Relaxed structures: P42/mnm TiO2(100) on C2/m Ga4GeO8(001)

4 cells of TiO2(100) on 3 of Ga4GeO8(001), with [012] along [1-30]; the film is strained by +3.0% and −1.7% in the plane and −0.5% along its normal. The learned potential PET-MAD placed the film on the substrate, for up to three pairs of terminations. DFT then relaxed up to 6 Å on each side of the interface, with the rest of the substrate held and the rest of the film rigid, and the same atoms of each slab alone.

The interface (36 Ga, 9 Ge, 136 O and 32 Ti atoms), relaxed in r2SCAN+rVV10:
213
Lattice="4.5107 6.0915 0 -4.5107 6.0915 0 0 0 56" pbc="T T F"
O -3.005 7.392 7.47
O 0.003 7.392 7.47
O 3.01 7.392 7.47
O -1.503 4.704 8.175
O 1.504 4.704 8.175
O 0.001 10.795 8.175
Ga -3.006 5.843 8.383
Ga 0.001 5.843 8.383
Ga 3.008 5.843 8.383
Ga -1.503 2.783 8.495
Ga 1.504 2.783 8.495
Ga 0.001 8.874 8.495
O 0 2.647 9.556
O -1.503 8.739 9.556
O 1.504 8.739 9.556
O -3.008 6.479 10.228
O -0.001 6.479 10.228
O 3.007 6.479 10.228
Ge 0 1.395 10.976
Ge -1.504 7.487 10.976
Ge 1.503 7.487 10.976
O -1.504 2.438 11.585
O 1.503 2.438 11.585
O 0 8.529 11.585
O 0 0.586 12.637
O -1.504 6.678 12.637
O 1.504 6.678 12.637
Ga -1.504 3.35 13.144
Ga 1.504 3.35 13.144
Ga 0 9.441 13.144
O -3.007 4.364 13.322
O 0 4.364 13.322
O 3.007 4.364 13.322
Ga -3.007 6.259 13.754
Ga 0 6.259 13.754
Ga 3.007 6.259 13.754
O -1.504 2.085 14.529
O 1.504 2.085 14.529
O 0 8.177 14.529
O -1.504 6.044 15.112
O 1.504 6.044 15.112
O 0 12.135 15.112
Ga 0 1.87 15.886
Ga -1.504 7.962 15.886
Ga 1.504 7.962 15.886
O 0 3.765 16.319
O -1.504 9.857 16.319
O 1.504 9.857 16.319
Ga -1.504 4.779 16.497
Ga 1.504 4.779 16.497
Ga 0 10.871 16.497
O -3.007 7.543 17.004
O 0 7.543 17.004
O 3.007 7.543 17.004
O -1.504 5.65 18.123
O 1.504 5.65 18.123
O 0 11.741 18.123
Ge -3.007 6.771 18.664
Ge 0 6.771 18.664
Ge 3.007 6.771 18.664
O 0 1.8 19.205
O -1.504 7.892 19.205
O 1.504 7.892 19.205
O -3.007 5.998 20.325
O 0 5.998 20.325
O 3.007 5.998 20.325
Ga 0 2.67 20.831
Ga -1.504 8.762 20.831
Ga 1.504 8.762 20.831
O -1.504 3.685 21.01
O 1.504 3.685 21.01
O 0 9.776 21.01
Ga -1.504 5.58 21.442
Ga 1.504 5.58 21.442
Ga 0 11.671 21.442
O 0 1.406 22.216
O -1.504 7.498 22.216
O 1.504 7.498 22.216
O -3.007 5.365 22.8
O 0 5.364 22.8
O 3.007 5.364 22.8
Ga -3.007 7.283 23.574
Ga 0 7.283 23.574
Ga 3.007 7.283 23.574
O -1.504 3.086 24.006
O 1.504 3.086 24.006
O 0 9.178 24.006
Ga -3.007 4.1 24.185
Ga 0 4.1 24.185
Ga 3.007 4.1 24.185
O 0.003 0.825 24.699
O -1.494 6.881 24.713
O 1.493 6.897 24.709
O -3.034 4.978 25.794
O 0.003 4.984 25.79
O 3.028 5.005 25.752
Ge 4.49 6.09 26.325
Ge -1.487 6.08 26.368
Ge 1.509 6.105 26.36
O -2.978 7.138 26.931
O 2.984 7.185 26.919
O 0.003 7.097 27.104
O -1.519 5.058 27.939
O 1.62 5.099 27.882
O -0.097 11.404 27.999
O -0.019 2.84 28.562
Ga 2.965 7.946 28.604
Ga -2.956 8.012 28.556
O 1.508 9.035 28.681
Ga 0.104 4.701 28.822
O -1.452 8.999 28.784
Ga -3.097 4.843 28.918
Ga 0.002 7.897 28.912
Ga 3.014 4.8 29.21
O -2.835 6.599 29.754
O -0.07 6.229 29.884
O 2.667 6.654 29.949
O 1.446 4.354 30.353
O 0.208 10.832 30.555
O 0.385 8.234 30.826
O 0.115 2.121 31.061
Ti 1.263 6.556 31.256
Ti -3.595 6.63 31.489
Ti 1.143 3.377 31.926
Ti 0.957 9.594 31.916
O -2.458 5.058 32.32
O -2.395 7.964 32.378
O 2.095 8.088 32.437
O 1.882 5.175 32.581
O 4.201 6.449 33.013
O -0.287 6.59 33.027
O -0.268 3.588 33.132
O -0.36 9.637 33.115
Ti -1.146 5.192 33.759
Ti 3.216 5.172 33.918
Ti -1.309 2.089 33.967
Ti -1.256 8.063 34.015
O 2.303 3.472 34.74
O -2.202 3.497 34.754
O -2.144 6.564 34.767
O 2.385 6.637 34.834
O 0.123 1.985 35.317
O 0.119 5.067 35.334
O 0.095 8.087 35.336
O 0.09 11.136 35.361
Ti 0.989 3.518 36.207
Ti -3.522 6.564 36.207
Ti 0.989 6.564 36.207
Ti 0.989 9.61 36.207
O -2.646 5.045 37.104
O 1.865 5.045 37.104
O -2.646 8.09 37.104
O 1.865 8.09 37.104
O -0.393 3.525 37.592
O -0.393 6.571 37.592
O 4.118 6.571 37.592
O -0.393 9.617 37.592
Ti -1.266 1.996 38.488
Ti -1.266 5.042 38.488
Ti 3.244 5.042 38.488
Ti -1.266 8.088 38.488
O -2.142 3.516 39.387
O 2.369 3.516 39.387
O -2.142 6.562 39.387
O 2.369 6.562 39.387
O 0.115 1.991 39.873
O 0.115 5.037 39.873
O 0.115 8.083 39.873
O 0.115 11.128 39.873
Ti 0.989 3.518 40.771
Ti -3.522 6.564 40.771
Ti 0.989 6.564 40.771
Ti 0.989 9.61 40.771
O -2.646 5.045 41.668
O 1.865 5.045 41.668
O -2.646 8.09 41.668
O 1.865 8.09 41.668
O -0.393 3.525 42.156
O -0.393 6.571 42.156
O 4.118 6.571 42.156
O -0.393 9.617 42.156
Ti -1.266 1.996 43.052
Ti -1.266 5.042 43.052
Ti 3.244 5.042 43.052
Ti -1.266 8.088 43.052
O -2.088 3.524 43.951
O 2.422 3.524 43.951
O -2.088 6.569 43.951
O 2.422 6.569 43.951
O 0.155 2.001 44.463
O 0.155 5.046 44.463
O 0.155 8.092 44.463
O 0.155 11.138 44.463
Ti 0.947 3.523 45.341
Ti -3.564 6.569 45.341
Ti 0.946 6.569 45.341
Ti 0.947 9.614 45.341
O -2.533 5.045 46.217
O 1.978 5.045 46.217
O -2.533 8.09 46.217
O 1.978 8.09 46.217
O -0.17 0.48 46.799
O -0.17 3.525 46.799
O -0.17 6.571 46.799
O -0.17 9.617 46.799
Ti -1.365 1.992 47.598
Ti -1.365 5.038 47.598
Ti 3.145 5.038 47.598
Ti -1.365 8.083 47.598
O -1.866 3.52 48.531
O -1.866 6.566 48.531
O 2.645 6.566 48.531
O -1.866 9.611 48.531

The strained slab of P42/mnm TiO2(100) alone (64 O and 32 Ti atoms), relaxed in r2SCAN+rVV10:
96
Lattice="4.5107 6.0915 0 -4.5107 6.0915 0 0 0 32" pbc="T T F"
O 0.382 1.991 7.102
O 0.382 5.037 7.102
O 0.382 8.082 7.102
O 0.382 11.128 7.102
Ti 0.885 3.513 8.031
Ti -3.625 6.559 8.031
Ti 0.885 6.559 8.031
Ti 0.885 9.604 8.031
O -2.441 5.038 8.837
O 2.07 5.038 8.837
O -2.441 8.084 8.837
O 2.07 8.084 8.837
O -0.282 0.468 9.419
O -0.282 3.514 9.419
O -0.282 6.56 9.419
O -0.282 9.606 9.419
Ti -1.308 1.99 10.286
Ti -1.308 5.036 10.286
Ti 3.203 5.036 10.286
Ti -1.308 8.082 10.286
O -2.111 3.514 11.166
O 2.4 3.514 11.166
O -2.111 6.56 11.166
O 2.4 6.56 11.166
O 0.15 1.992 11.684
O 0.15 5.037 11.684
O 0.15 8.083 11.684
O 0.15 11.129 11.684
Ti 0.985 3.51 12.576
Ti -3.526 6.556 12.576
Ti 0.985 6.556 12.576
Ti 0.985 9.602 12.576
O -2.65 5.037 13.473
O 1.86 5.037 13.473
O -2.65 8.083 13.473
O 1.861 8.082 13.473
O -0.397 3.517 13.96
O -0.397 6.563 13.96
O 4.114 6.563 13.96
O -0.397 9.609 13.96
Ti -1.27 1.988 14.857
Ti -1.27 5.034 14.857
Ti 3.24 5.034 14.857
Ti -1.27 8.08 14.857
O -2.146 3.508 15.756
O 2.365 3.508 15.756
O -2.146 6.554 15.756
O 2.365 6.554 15.756
O 0.111 1.983 16.241
O 0.111 5.029 16.241
O 0.111 8.075 16.241
O 0.111 11.121 16.241
Ti 0.985 3.51 17.14
Ti -3.526 6.556 17.14
Ti 0.985 6.556 17.14
Ti 0.985 9.602 17.14
O -2.65 5.037 18.037
O 1.86 5.037 18.037
O -2.65 8.083 18.037
O 1.861 8.082 18.037
O -0.397 3.517 18.524
O -0.397 6.563 18.524
O 4.114 6.563 18.524
O -0.397 9.609 18.524
Ti -1.27 1.988 19.421
Ti -1.27 5.034 19.421
Ti 3.24 5.034 19.421
Ti -1.27 8.08 19.421
O -2.093 3.516 20.32
O 2.418 3.516 20.32
O -2.093 6.561 20.32
O 2.418 6.561 20.32
O 0.151 1.993 20.832
O 0.151 5.038 20.832
O 0.151 8.084 20.832
O 0.151 11.13 20.832
Ti 0.942 3.515 21.71
Ti -3.568 6.561 21.71
Ti 0.942 6.561 21.71
Ti 0.942 9.607 21.71
O -2.537 5.037 22.586
O 1.974 5.037 22.586
O -2.537 8.082 22.586
O 1.974 8.082 22.586
O -0.174 0.472 23.168
O -0.174 3.518 23.168
O -0.174 6.563 23.168
O -0.174 9.609 23.168
Ti -1.369 1.984 23.967
Ti -1.369 5.03 23.967
Ti 3.141 5.03 23.967
Ti -1.369 8.075 23.967
O -1.87 3.512 24.9
O -1.87 6.558 24.9
O 2.641 6.558 24.9
O -1.87 9.604 24.9
